Relaxed structures from a DFT study of these cases:
- bis(acetylacetonato)dicarbonylruthenium adsorbed on amorphous WO3 with 4.1 OH per nm² (a model of tungsten's native oxide)
- the reaction O-H* + Ru(acac)2(CO)2 → O-Ru(acac)(CO)2* + Hacac (Ru(acac)2(CO)2 = bis(acetylacetonato)dicarbonylruthenium) on amorphous WO3 with 4.1 OH per nm² (a model of tungsten's native oxide)
- the reaction Ru(acac)2(CO)2 → Ru(acac)(CO)2* + acac* (Ru(acac)2(CO)2 = bis(acetylacetonato)dicarbonylruthenium) on amorphous WO3 with 4.1 OH per nm² (a model of tungsten's native oxide)

They can include metastable forms and reference structures, such as a clean host or a free molecule. Learned potentials proposed many of the starting structures, and made any amorphous part.

A slab (C12H20O81RuW24), relaxed in r2SCAN+rVV10 with the first 41 atoms held:
138
Lattice="13 0 0 -6.5 11.2583 0 0 0 35" pbc="T T F"
O 9.265 6.312 6
O 4.03 7.802 6.834
O 5.082 1.396 6.901
O 6.802 7.093 6.996
W 8.525 6.497 7.505
O 9.619 2.319 7.848
W 5.19 7.299 7.954
O -4.59 11.031 8.09
O 8.461 4.839 8.161
O -3.351 7.589 8.39
W 5.209 1.922 8.495
O -0.436 8.037 8.542
O 4.078 3.421 8.591
O 6.772 2.964 8.651
O 0 2.267 8.779
O 4.562 5.848 8.786
O 1.914 5.646 9.039
W 8.707 3.062 9.056
O 5.324 8.605 9.173
O 6.236 0.538 9.312
O -2.498 9.728 9.434
O 3.776 1.086 9.534
O 7.17 6.813 9.628
W -1.751 8.041 9.59
W 3.144 4.679 9.686
W -3.952 10.958 9.659
O -5.116 9.355 10.006
O -2.032 6.262 10.066
O 8.383 1.628 10.191
O 9.856 3.882 10.182
O 2.038 3.284 10.321
W 0.402 2.379 10.408
O 1.269 0.734 10.642
O -0.513 4.042 10.75
W 6.707 8.163 10.662
W 7.045 0.512 11.014
O 11.819 1.503 11.228
O 2.555 7.682 11.188
O 1.342 10.29 11.179
O 3.686 5.254 11.292
O -0.996 8.367 11.286
O 5.679 9.842 11.291
W -1.927 4.94 11.439
O 5.268 7.315 11.646
O 5.394 0.143 11.763
O -3.489 10.369 11.783
O 9.235 5.713 12.016
O 7.753 7.878 12.195
W 5.131 11.235 12.217
O -0.998 6.106 12.427
W 3.569 7.05 12.386
O 7.245 1.687 12.508
O 3.259 1.658 12.583
O 3.472 10.987 12.709
O 0.565 2.677 12.776
O 10.645 3.726 12.765
W 3.888 0.126 12.947
W -0.697 8.18 13.176
O 1.019 8.815 13.297
W 8.767 6.8 13.351
O -2.703 7.691 13.354
O 2.294 6.104 13.506
O 3.588 8.483 13.57
O -1.383 9.678 13.744
O 6.14 11.16 13.661
O 7.247 5.898 14.049
O 4.605 5.851 14.063
O 5.303 0.945 14.234
W 6.801 1.908 14.323
O 2.566 3.602 14.252
O 7.957 0.077 14.441
O 8.673 2.886 14.389
W 0.735 3.171 14.445
O 6.101 3.502 14.362
W 2.374 9.809 14.398
O -3.725 10.93 14.521
O 11.07 1.819 14.618
O 9.704 5.443 14.603
W 10.209 3.707 14.666
O -0.76 4.2 14.681
H -0.634 6.194 14.721
O -0.468 7.156 14.728
O 8.248 8.204 14.847
W 3.004 5.271 15.077
O 3.968 10.52 15.327
O 0.545 1.704 15.432
W 6.037 5.525 15.418
W 11.801 0.489 15.63
W -4.647 9.807 15.612
O 1.794 9.065 15.831
O 1.362 4.521 15.964
O 4.384 4.666 16.117
O 2.695 6.723 16.141
H 2.075 7.493 16.138
O 6.711 10.445 16.123
O 7.082 1.841 16.231
O 5.993 7.013 16.233
H 3.459 2.063 16.255
O 10.332 3.567 16.513
H 7.624 1.143 16.613
H 7.194 3.6 16.643
O 7.088 4.575 16.619
H 0.839 4.841 16.751
H -1.855 6.106 16.782
O -3.729 9.613 17.031
H 10.811 2.93 17.074
O 11.419 1.089 17.189
C 3.699 1.821 17.295
H 3.869 0.748 17.369
H -1.729 7.778 17.4
H 4.612 2.366 17.537
C -1.607 6.725 17.643
C -0.241 6.401 18.148
C 2.586 2.274 18.192
O 0.056 5.132 18.176
H 3.723 8.079 18.239
H 0.322 8.426 18.346
O 2.498 3.536 18.36
H -2.325 6.457 18.426
H 1.95 0.28 18.535
C 0.63 7.407 18.533
H 2.469 9.269 18.634
C 1.728 1.317 18.746
C 2.933 8.338 18.949
C 1.952 7.205 18.996
H 6.33 10.817 19.246
C 0.554 1.579 19.459
O 2.412 6.121 19.46
O 0.131 2.725 19.831
Ru 1.275 4.428 19.765
C 12.686 0.431 19.881
H 11.642 0.733 19.872
H 3.402 8.458 19.926
H -0.05 0.161 20.908
C 0.164 5.251 21.009
C 2.365 3.834 21.131
O -0.529 5.729 21.788
O 3.048 3.475 21.979

A slab (C12H20O81RuW24), relaxed in r2SCAN+rVV10 with the first 41 atoms held:
138
Lattice="13 0 0 -6.5 11.2583 0 0 0 35" pbc="T T F"
O 9.265 6.312 6
O 4.03 7.802 6.834
O 5.082 1.396 6.901
O 6.802 7.093 6.996
W 8.525 6.497 7.505
O 9.619 2.319 7.848
W 5.19 7.299 7.954
O -4.59 11.031 8.09
O 8.461 4.839 8.161
O -3.351 7.589 8.39
W 5.209 1.922 8.495
O -0.436 8.037 8.542
O 4.078 3.421 8.591
O 6.772 2.964 8.651
O 0 2.267 8.779
O 4.562 5.848 8.786
O 1.914 5.646 9.039
W 8.707 3.062 9.056
O 5.324 8.605 9.173
O 6.236 0.538 9.312
O -2.498 9.728 9.434
O 3.776 1.086 9.534
O 7.17 6.813 9.628
W -1.751 8.041 9.59
W 3.144 4.679 9.686
W -3.952 10.958 9.659
O -5.116 9.355 10.006
O -2.032 6.262 10.066
O 8.383 1.628 10.191
O 9.856 3.882 10.182
O 2.038 3.284 10.321
W 0.402 2.379 10.408
O 1.269 0.734 10.642
O -0.513 4.042 10.75
W 6.707 8.163 10.662
W 7.045 0.512 11.014
O 11.819 1.503 11.228
O 2.555 7.682 11.188
O 1.342 10.29 11.179
O 3.686 5.254 11.292
O -0.996 8.367 11.286
O 5.68 9.832 11.306
W -1.932 4.936 11.455
O 5.272 7.294 11.64
O 5.375 0.189 11.744
O -3.501 10.397 11.771
O 9.23 5.727 11.992
O 7.738 7.87 12.195
W 5.123 11.232 12.219
O -1.004 6.11 12.44
W 3.577 7.036 12.366
O 7.249 1.663 12.531
O 3.239 1.69 12.632
O 3.468 10.963 12.714
O 10.629 3.752 12.789
W 3.877 0.145 12.943
O 0.637 2.857 12.901
W -0.721 8.167 13.172
W 8.754 6.775 13.353
O -2.722 7.691 13.392
O 0.993 8.683 13.358
O 2.392 6 13.473
O 3.573 8.446 13.577
O -1.39 9.701 13.658
O 6.131 11.201 13.658
O 7.244 5.861 14.042
O 4.666 5.836 14.118
O 5.287 0.916 14.245
W 6.789 1.873 14.345
O 7.941 0.012 14.44
O 8.627 2.858 14.438
O 6.08 3.463 14.407
W 2.412 9.78 14.442
O -3.735 10.91 14.508
W 0.724 3.265 14.583
O 9.685 5.45 14.582
O 10.951 1.771 14.671
O 2.608 3.511 14.731
W 10.168 3.677 14.725
O -0.901 4.085 14.819
O -0.597 7.165 14.821
O 8.213 8.188 14.838
H -1.386 6.621 14.975
W 3.102 5.312 15.126
O 3.972 10.451 15.314
H 0.499 5.842 15.386
O 0.429 1.761 15.504
O 1.12 5.089 15.519
W 6.109 5.478 15.481
W -4.659 9.789 15.6
W 11.776 0.492 15.662
O 1.797 9.008 15.853
O 6.711 10.441 16.105
H 3.341 1.883 16.189
O 4.461 4.694 16.218
O 2.902 6.781 16.193
H 2.291 7.568 16.177
O 7.071 1.771 16.251
O 6.125 6.964 16.297
H 7.657 1.103 16.62
H 7.296 3.536 16.641
O 10.221 3.621 16.563
O 7.205 4.514 16.628
H -2.801 6.12 16.647
O -3.737 9.582 17.018
O 11.334 0.94 17.235
H -2.064 3.93 17.2
C 3.453 1.728 17.264
H 3.771 0.704 17.449
H 4.229 2.424 17.589
C -2.553 6.438 17.662
H -2.7 7.512 17.735
O 1.775 3.274 17.878
C 2.178 2.057 17.98
O -0.915 4.768 18.087
C -1.162 6.039 18.052
H -0.604 8.062 18.205
H -3.267 5.926 18.313
C -0.255 7.05 18.358
H 1.555 8.975 18.377
H 1.944 0.058 18.641
H 2.956 7.892 18.604
C 1.515 1.05 18.682
C 1.077 6.907 18.785
C 1.942 8.124 18.93
O 1.631 5.822 19.135
H 6.221 10.358 19.051
C 0.258 1.169 19.297
Ru 0.613 4.067 19.431
O -0.346 2.259 19.558
C 6.052 11.183 19.743
H 11.488 0.12 19.846
H 1.99 8.378 19.992
C 1.89 3.549 20.655
H 6.449 10.891 20.72
C -0.399 4.762 20.822
O 2.68 3.265 21.435
O -1.019 5.17 21.695

A slab (C12H20O81RuW24), relaxed in r2SCAN+rVV10 with the first 41 atoms held:
138
Lattice="13 0 0 -6.5 11.2583 0 0 0 35" pbc="T T F"
O 9.265 6.312 6
O 4.03 7.802 6.834
O 5.082 1.396 6.901
O 6.802 7.093 6.996
W 8.525 6.497 7.505
O 9.619 2.319 7.848
W 5.19 7.299 7.954
O -4.59 11.031 8.09
O 8.461 4.839 8.161
O -3.351 7.589 8.39
W 5.209 1.922 8.495
O -0.436 8.037 8.542
O 4.078 3.421 8.591
O 6.772 2.964 8.651
O 0 2.267 8.779
O 4.562 5.848 8.786
O 1.914 5.646 9.039
W 8.707 3.062 9.056
O 5.324 8.605 9.173
O 6.236 0.538 9.312
O -2.498 9.728 9.434
O 3.776 1.086 9.534
O 7.17 6.813 9.628
W -1.751 8.041 9.59
W 3.144 4.679 9.686
W -3.952 10.958 9.659
O -5.116 9.355 10.006
O -2.032 6.262 10.066
O 8.383 1.628 10.191
O 9.856 3.882 10.182
O 2.038 3.284 10.321
W 0.402 2.379 10.408
O 1.269 0.734 10.642
O -0.513 4.042 10.75
W 6.707 8.163 10.662
W 7.045 0.512 11.014
O 11.819 1.503 11.228
O 2.555 7.682 11.188
O 1.342 10.29 11.179
O 3.686 5.254 11.292
O -0.996 8.367 11.286
O 5.679 9.832 11.305
W -1.932 4.935 11.454
O 5.272 7.294 11.64
O 5.375 0.188 11.744
O -3.501 10.396 11.771
O 9.23 5.728 11.991
O 7.738 7.871 12.196
W 5.122 11.231 12.218
O -1.005 6.109 12.44
W 3.577 7.036 12.366
O 7.25 1.662 12.531
O 3.241 1.689 12.631
O 3.468 10.962 12.714
O 10.624 3.751 12.785
W 3.877 0.144 12.943
O 0.639 2.849 12.885
W -0.721 8.166 13.172
W 8.753 6.775 13.353
O -2.721 7.69 13.393
O 0.993 8.682 13.358
O 2.391 6 13.471
O 3.574 8.445 13.577
O -1.389 9.699 13.658
O 6.132 11.199 13.656
O 7.244 5.86 14.042
O 4.665 5.835 14.116
O 5.287 0.915 14.245
W 6.79 1.871 14.346
O 7.942 0.01 14.441
O 8.627 2.856 14.44
O 6.08 3.462 14.407
W 2.413 9.779 14.443
O -3.734 10.909 14.508
W 0.726 3.26 14.568
O 9.685 5.448 14.581
O 10.952 1.769 14.666
O 2.609 3.507 14.722
W 10.17 3.676 14.722
O -0.898 4.08 14.805
O -0.596 7.163 14.822
O 8.213 8.187 14.839
H -1.387 6.624 14.979
W 3.101 5.309 15.123
O 3.973 10.45 15.315
H 0.497 5.834 15.38
O 0.431 1.761 15.494
O 1.118 5.081 15.512
W 6.107 5.477 15.48
W -4.658 9.789 15.6
W 11.777 0.492 15.659
O 1.798 9.006 15.853
O 6.712 10.442 16.104
H 3.34 1.88 16.193
O 4.459 4.69 16.215
O 2.897 6.775 16.192
H 2.287 7.563 16.176
O 7.069 1.77 16.252
O 6.121 6.963 16.296
H 7.654 1.101 16.622
H 7.295 3.536 16.642
O 10.228 3.622 16.56
O 7.203 4.513 16.628
H -2.793 6.098 16.657
O -3.736 9.583 17.018
O 11.338 0.945 17.232
H -2.059 3.929 17.198
C 3.452 1.726 17.269
H 3.77 0.703 17.455
H 4.229 2.423 17.592
C -2.532 6.449 17.657
H -2.664 7.527 17.696
O 1.78 3.276 17.886
C 2.178 2.057 17.985
C -1.144 6.044 18.05
O -0.905 4.771 18.092
H -0.573 8.064 18.195
H -3.245 5.97 18.332
C -0.231 7.051 18.354
H 1.583 8.97 18.384
H 1.937 0.057 18.64
H 2.98 7.881 18.607
C 1.511 1.05 18.683
C 1.098 6.903 18.79
C 1.968 8.116 18.935
O 1.644 5.817 19.147
H 6.223 10.356 19.057
C 0.254 1.171 19.298
Ru 0.617 4.066 19.44
O -0.348 2.261 19.56
C 6.045 11.185 19.741
H 11.479 0.121 19.83
H 2.019 8.37 19.997
C 1.888 3.539 20.667
H 6.429 10.9 20.725
C -0.394 4.766 20.828
O 2.672 3.249 21.45
O -1.015 5.176 21.7

A slab (C12H20O81RuW24), relaxed in r2SCAN+rVV10 with the first 41 atoms held:
138
Lattice="13 0 0 -6.5 11.2583 0 0 0 35" pbc="T T F"
O 9.265 6.312 6
O 4.03 7.802 6.834
O 5.082 1.396 6.901
O 6.802 7.093 6.996
W 8.525 6.497 7.505
O 9.619 2.319 7.848
W 5.19 7.299 7.954
O -4.59 11.031 8.09
O 8.461 4.839 8.161
O -3.351 7.589 8.39
W 5.209 1.922 8.495
O -0.436 8.037 8.542
O 4.078 3.421 8.591
O 6.772 2.964 8.651
O 0 2.267 8.779
O 4.562 5.848 8.786
O 1.914 5.646 9.039
W 8.707 3.062 9.056
O 5.324 8.605 9.173
O 6.236 0.538 9.312
O -2.498 9.728 9.434
O 3.776 1.086 9.534
O 7.17 6.813 9.628
W -1.751 8.041 9.59
W 3.144 4.679 9.686
W -3.952 10.958 9.659
O -5.116 9.355 10.006
O -2.032 6.262 10.066
O 8.383 1.628 10.191
O 9.856 3.882 10.182
O 2.038 3.284 10.321
W 0.402 2.379 10.408
O 1.269 0.734 10.642
O -0.513 4.042 10.75
W 6.707 8.163 10.662
W 7.045 0.512 11.014
O 11.819 1.503 11.228
O 2.555 7.682 11.188
O 1.342 10.29 11.179
O 3.686 5.254 11.292
O -0.996 8.367 11.286
O 5.669 9.831 11.297
W -1.932 4.935 11.451
O 5.259 7.305 11.642
O 5.396 0.159 11.765
O -3.482 10.38 11.784
O 9.229 5.718 11.997
O 7.734 7.871 12.199
W 5.107 11.233 12.203
O -0.992 6.108 12.413
W 3.571 7.049 12.384
O 7.27 1.682 12.515
O 3.246 1.668 12.598
O 3.447 10.994 12.708
O 0.57 2.707 12.808
O 10.641 3.755 12.804
W 3.887 0.138 12.953
W -0.691 8.194 13.158
O -2.696 7.71 13.308
O 1.028 8.827 13.283
W 8.787 6.795 13.351
O 2.308 6.097 13.539
O 3.593 8.484 13.56
O 6.109 11.208 13.644
O -1.371 9.686 13.754
O 4.607 5.866 14.103
O 7.251 5.904 14.06
O 5.311 0.961 14.216
W 6.807 1.922 14.323
O 6.11 3.516 14.358
O 2.562 3.599 14.358
W 2.379 9.816 14.386
O 7.951 0.075 14.461
O 8.673 2.916 14.461
W 0.733 3.188 14.476
O -3.701 10.932 14.531
O 9.713 5.487 14.576
H -0.63 6.169 14.646
O 11.037 1.857 14.726
W 10.217 3.731 14.734
O -0.753 4.23 14.714
O -0.449 7.129 14.675
O -4.696 8.189 14.864
W 3.011 5.302 15.123
O 3.969 10.515 15.302
O 0.515 1.711 15.44
W 6.056 5.528 15.429
W 11.805 0.476 15.649
W -4.612 9.797 15.622
O 1.81 9.04 15.817
O 1.345 4.57 16.049
H 2.2 7.6 16.129
O 6.73 10.419 16.062
O 7.029 1.817 16.238
O 4.39 4.675 16.151
O 2.71 6.741 16.201
O 6.037 7.007 16.257
H 7.399 1.016 16.622
O 10.317 3.732 16.551
O 7.087 4.556 16.641
H 7.15 3.578 16.657
H 0.762 5.075 16.653
H -1.845 6.886 16.709
H -0.287 7.625 17.031
O -3.727 9.63 17.066
O 11.478 0.915 17.261
H 10.73 3.573 17.46
C -1.238 7.355 17.488
H -1.756 8.249 17.825
O 1.813 2.061 17.918
H 9.177 1.764 17.981
O -0.248 5.39 18.299
C 1.108 2.774 18.471
C -1.03 6.373 18.589
O -1.809 3.236 18.929
H 8.601 3.176 18.852
C 9.08 2.203 18.976
C 10.453 2.376 19.542
H 8.46 1.56 19.597
Ru 0.071 3.827 19.616
C -1.703 6.59 19.793
H -2.314 7.481 19.826
C 1.65 4.546 20.264
C 10.848 1.621 20.639
O 2.618 5.006 20.669
C -1.699 5.796 20.943
H 10.11 0.938 21.034
O 0.124 2.299 20.978
O -1.054 4.712 21.095
C -0.892 1.59 21.257
H -3.041 7.149 21.966
C -2.517 6.211 22.13
H 0.307 0.168 22.292
C 12.329 0.635 22.395
H 9.759 5.424 22.353
H 5.055 11.131 22.448
H -1.866 6.301 23.001
H -0.666 1.201 23.329

A slab (C7H12O79RuW24), relaxed in r2SCAN+rVV10 with the first 41 atoms held:
123
Lattice="13 0 0 -6.5 11.2583 0 0 0 35" pbc="T T F"
O 9.265 6.312 6
O 4.03 7.802 6.834
O 5.083 1.396 6.901
O 6.802 7.093 6.996
W 8.525 6.497 7.505
O 9.619 2.319 7.848
W 5.19 7.299 7.954
O -4.59 11.031 8.09
O 8.461 4.839 8.161
O -3.351 7.589 8.39
W 5.209 1.922 8.495
O -0.436 8.037 8.541
O 4.078 3.421 8.591
O 6.772 2.964 8.651
O 0 2.267 8.779
O 4.562 5.848 8.786
O 1.914 5.646 9.039
W 8.707 3.062 9.056
O 5.324 8.605 9.173
O 6.236 0.538 9.312
O -2.498 9.727 9.434
O 3.776 1.086 9.534
O 7.17 6.813 9.628
W -1.751 8.041 9.59
W 3.143 4.679 9.686
W -3.952 10.958 9.659
O -5.116 9.355 10.006
O -2.032 6.262 10.066
O 8.383 1.628 10.191
O 9.856 3.882 10.182
O 2.038 3.284 10.321
W 0.402 2.379 10.408
O 1.269 0.734 10.642
W 6.707 8.163 10.662
O -0.513 4.042 10.75
W 7.045 0.512 11.014
O 11.819 1.503 11.228
O 2.555 7.682 11.188
O 1.342 10.29 11.179
O 3.686 5.254 11.291
O -0.996 8.367 11.286
O 5.684 9.838 11.323
W -1.941 4.92 11.469
O 5.267 7.293 11.636
O 5.376 0.191 11.74
O -3.497 10.413 11.779
O 9.217 5.745 12.011
O 7.725 7.875 12.203
W 5.114 11.238 12.222
O -1.016 6.114 12.45
W 3.581 7.038 12.361
O 7.253 1.673 12.508
O 3.249 1.71 12.626
O 3.463 10.961 12.705
O 10.6 3.76 12.777
W 3.884 0.167 12.947
O 0.646 2.826 12.865
W -0.739 8.153 13.169
W 8.748 6.785 13.372
O -2.723 7.701 13.403
O 0.994 8.663 13.376
O 2.378 5.994 13.46
O 3.574 8.443 13.578
O -1.382 9.699 13.646
O 6.104 11.211 13.689
O 4.649 5.855 14.12
O 7.236 5.875 14.063
O 5.317 0.933 14.213
W 6.807 1.924 14.318
O 8.611 2.881 14.403
O 6.066 3.498 14.362
W 2.364 9.75 14.431
O 1.431 11.253 14.427
W 0.701 3.258 14.543
O -3.723 10.937 14.519
O 9.672 5.49 14.639
O 10.94 1.757 14.653
O 2.587 3.5 14.755
W 10.145 3.718 14.799
O -0.922 4.074 14.763
O -0.606 7.169 14.837
O 8.202 8.221 14.84
H -1.415 6.672 15.038
W 3.078 5.311 15.103
H 0.461 5.833 15.337
O 3.968 10.452 15.319
O 0.419 1.773 15.49
O 1.085 5.081 15.485
W 6.088 5.476 15.483
W 11.748 0.479 15.619
W -4.662 9.821 15.606
O 1.811 9.015 15.882
O 6.701 10.486 16.113
O 7.026 1.779 16.225
O 4.433 4.677 16.198
O 2.865 6.738 16.231
H 2.283 7.545 16.213
O 6.099 6.954 16.313
O 10.185 3.539 16.555
O 7.158 4.491 16.644
H 7.216 0.942 16.658
H 7.21 3.511 16.655
O -3.754 9.619 17.028
O 11.325 1.025 17.223
H 2.289 3.003 17.323
O -0.379 3.348 18.001
H 1.845 4.575 18
C 1.956 3.516 18.231
Ru 10.692 2.693 18.355
C 8.986 2.019 18.681
C 0.638 2.947 18.661
O 7.983 1.556 18.979
H 2.725 3.379 18.987
C 10.265 4.204 19.326
C 0.626 2.022 19.711
O 10.01 5.144 19.923
O 11.286 1.621 19.97
H 1.586 1.758 20.13
C -0.492 1.423 20.287
H 5.664 10.783 21.173
C 12.683 0.453 21.416
H 0.73 0.244 21.615
H 12.215 0.858 22.316

A slab (C7H12O79RuW24), relaxed in r2SCAN+rVV10 with the first 41 atoms held:
123
Lattice="13 0 0 -6.5 11.2583 0 0 0 35" pbc="T T F"
O 9.265 6.312 6
O 4.03 7.802 6.834
O 5.082 1.396 6.901
O 6.802 7.093 6.996
W 8.525 6.497 7.505
O 9.619 2.319 7.848
W 5.19 7.299 7.954
O -4.59 11.031 8.09
O 8.461 4.839 8.161
O -3.351 7.589 8.39
W 5.209 1.922 8.495
O -0.436 8.037 8.541
O 4.078 3.421 8.591
O 6.772 2.964 8.651
O 0 2.267 8.779
O 4.562 5.848 8.786
O 1.914 5.646 9.039
W 8.707 3.062 9.056
O 5.324 8.605 9.173
O 6.236 0.538 9.312
O -2.498 9.728 9.434
O 3.776 1.086 9.534
O 7.17 6.813 9.628
W -1.751 8.041 9.59
W 3.144 4.679 9.686
W -3.952 10.958 9.659
O -5.116 9.355 10.006
O -2.032 6.262 10.066
O 8.383 1.628 10.191
O 9.856 3.882 10.182
O 2.038 3.284 10.321
W 0.402 2.379 10.408
O 1.269 0.734 10.642
O -0.513 4.042 10.75
W 6.707 8.163 10.662
W 7.045 0.512 11.014
O 11.819 1.503 11.228
O 2.555 7.682 11.188
O 1.342 10.29 11.179
O 3.686 5.254 11.291
O -0.996 8.367 11.286
O 5.685 9.838 11.324
W -1.941 4.919 11.468
O 5.267 7.293 11.636
O 5.376 0.19 11.74
O -3.498 10.413 11.779
O 9.216 5.744 12.01
O 7.725 7.874 12.203
W 5.116 11.239 12.223
O -1.016 6.113 12.45
W 3.582 7.038 12.361
O 7.252 1.674 12.507
O 3.25 1.71 12.625
O 3.464 10.962 12.705
O 10.599 3.759 12.776
W 3.884 0.167 12.947
O 0.646 2.824 12.862
W -0.739 8.152 13.169
W 8.747 6.784 13.371
O -2.724 7.7 13.405
O 0.993 8.661 13.376
O 2.377 5.994 13.46
O 3.574 8.443 13.578
O -1.384 9.697 13.646
O 6.104 11.211 13.691
O 4.648 5.855 14.119
O 7.235 5.874 14.064
O 5.318 0.931 14.213
W 6.807 1.924 14.317
O 8.609 2.879 14.402
O 6.065 3.498 14.36
W 2.366 9.75 14.431
O 1.431 11.251 14.425
W 0.701 3.257 14.541
O -3.725 10.938 14.517
O 9.671 5.488 14.639
O 10.939 1.756 14.653
O 2.586 3.499 14.755
W 10.144 3.717 14.798
O -0.923 4.071 14.761
O -0.607 7.168 14.837
O 8.197 8.224 14.836
H -1.417 6.672 15.038
W 3.076 5.311 15.101
H 0.457 5.833 15.33
O 3.967 10.453 15.321
O 0.418 1.773 15.49
O 1.082 5.081 15.48
W 6.087 5.476 15.483
W 11.747 0.48 15.622
W -4.664 9.822 15.603
O 1.81 9.013 15.881
O 6.701 10.487 16.116
O 7.026 1.777 16.224
O 4.432 4.677 16.196
O 2.863 6.735 16.233
H 2.281 7.542 16.213
O 6.098 6.953 16.314
O 10.183 3.537 16.554
O 7.155 4.49 16.645
H 7.199 0.937 16.659
H 7.205 3.51 16.657
O -3.752 9.616 17.021
O 11.323 1.027 17.225
H 2.292 3.021 17.361
O -0.384 3.355 17.999
H 1.824 4.608 17.985
C 1.945 3.558 18.249
Ru 10.689 2.698 18.356
C 8.977 2.037 18.686
C 0.629 2.987 18.684
O 7.963 1.598 18.982
H 2.709 3.453 19.016
C 10.262 4.208 19.324
C 0.616 2.098 19.764
O 10.008 5.147 19.925
O 11.281 1.641 19.982
H 1.572 1.867 20.21
C -0.499 1.484 20.329
H 5.77 10.82 21.196
C 12.674 0.536 21.478
H 0.717 0.426 21.763
H 12.095 0.89 22.331

A slab (C12H20O81RuW24), relaxed in r2SCAN+rVV10 with the first 41 atoms held:
138
Lattice="13 0 0 -6.5 11.2583 0 0 0 35" pbc="T T F"
O 9.265 6.312 6
O 4.03 7.802 6.834
O 5.083 1.396 6.901
O 6.802 7.093 6.996
W 8.525 6.497 7.505
O 9.619 2.319 7.848
W 5.19 7.299 7.954
O -4.59 11.031 8.09
O 8.461 4.839 8.161
O -3.351 7.589 8.39
W 5.209 1.922 8.495
O -0.436 8.037 8.541
O 4.078 3.421 8.591
O 6.772 2.964 8.651
O 0 2.267 8.779
O 4.562 5.848 8.786
O 1.914 5.646 9.039
W 8.707 3.062 9.056
O 5.324 8.605 9.173
O 6.236 0.538 9.312
O -2.498 9.727 9.434
O 3.776 1.086 9.534
O 7.17 6.813 9.628
W -1.751 8.041 9.59
W 3.143 4.679 9.686
W -3.952 10.958 9.659
O -5.116 9.355 10.006
O -2.032 6.262 10.066
O 8.383 1.628 10.191
O 9.856 3.882 10.182
O 2.038 3.284 10.321
W 0.402 2.379 10.408
O 1.269 0.734 10.642
W 6.707 8.163 10.662
O -0.513 4.042 10.75
W 7.045 0.512 11.014
O 11.819 1.503 11.228
O 2.555 7.682 11.188
O 1.342 10.29 11.179
O 3.686 5.254 11.291
O -0.996 8.367 11.286
O 5.702 9.834 11.362
W -1.948 4.94 11.496
O 5.289 7.289 11.632
O -3.471 10.385 11.722
O 5.385 0.226 11.753
O 9.295 5.768 12.089
O 7.758 7.865 12.176
W 5.097 11.235 12.238
O -0.99 6.134 12.436
W 3.593 7.053 12.354
O 7.271 1.705 12.51
O 3.432 11 12.629
O 3.159 1.614 12.747
O 10.726 3.808 12.914
W 3.864 0.079 12.969
W -0.722 8.14 13.156
O 0.553 2.865 13.264
O 2.378 5.973 13.374
W 8.742 6.879 13.421
O -2.695 7.755 13.433
O 1.025 8.581 13.357
O 3.563 8.436 13.579
O -1.267 9.726 13.617
O 5.92 11.173 13.813
O 4.651 5.84 14.064
O 7.272 5.874 14.086
O 5.319 0.941 14.246
W 6.804 1.911 14.3
O 8.625 2.998 14.331
O 6.059 3.486 14.395
O -3.608 10.633 14.441
O 1.44 11.248 14.4
W 2.307 9.701 14.468
O 9.73 5.558 14.667
O 2.614 3.486 14.774
O -0.598 7.162 14.847
O 8.163 8.291 14.752
W 10.117 3.793 14.861
W 0.706 3.147 14.958
W 3.036 5.285 15.008
H 0.393 5.885 15.128
H -1.443 6.759 15.101
O 10.643 1.729 15.236
O -1.012 3.853 15.234
O 1.029 5.136 15.308
O 3.894 10.319 15.329
O 0.209 1.478 15.54
W 6.047 5.499 15.458
W 11.659 0.381 15.75
W -4.588 9.783 15.798
O 1.645 9.007 15.89
O 2.799 6.736 16.108
O 7.177 1.82 16.206
O 4.409 4.752 16.179
H 2.106 7.429 16.183
O 6.087 6.982 16.28
O 6.668 10.152 16.346
H -1.581 10.868 16.398
H 7.928 1.295 16.504
H 7.083 3.504 16.603
O 2.373 0.376 16.663
O 9.749 3.871 16.698
O 7.098 4.491 16.67
O 1.348 3.117 17.012
H 8.894 4.261 16.967
O -3.691 9.016 17.024
C 3.413 0.892 17.2
C 4.642 0.051 17.358
O 11.443 0.399 17.507
H 5.478 0.635 17.732
C 3.411 2.181 17.743
C 2.373 3.122 17.764
H -2.072 10.479 18.035
C 4.477 8.867 18.123
H 2.499 5.208 18.202
O 3.575 8.168 18.172
H 4.297 2.454 18.301
Ru 5.89 10.05 18.44
C 2.445 4.259 18.742
H -3.596 7.099 18.859
O 7.067 8.49 18.934
O 0.842 0.135 19.072
H 1.518 4.278 19.321
H 3.299 4.183 19.412
C -4.867 8.585 19.633
C -4.136 7.289 19.791
H 8.156 6.473 19.934
C -4.764 11.06 19.914
C 5.168 10.236 20.102
C -4.36 9.751 20.207
H 2.007 1.88 20.332
H 3.492 0.915 20.46
C 2.417 0.925 20.645
H -3.42 7.322 20.609
H -3.517 9.641 20.876
O 4.715 10.365 21.148
H 2.268 0.795 21.719
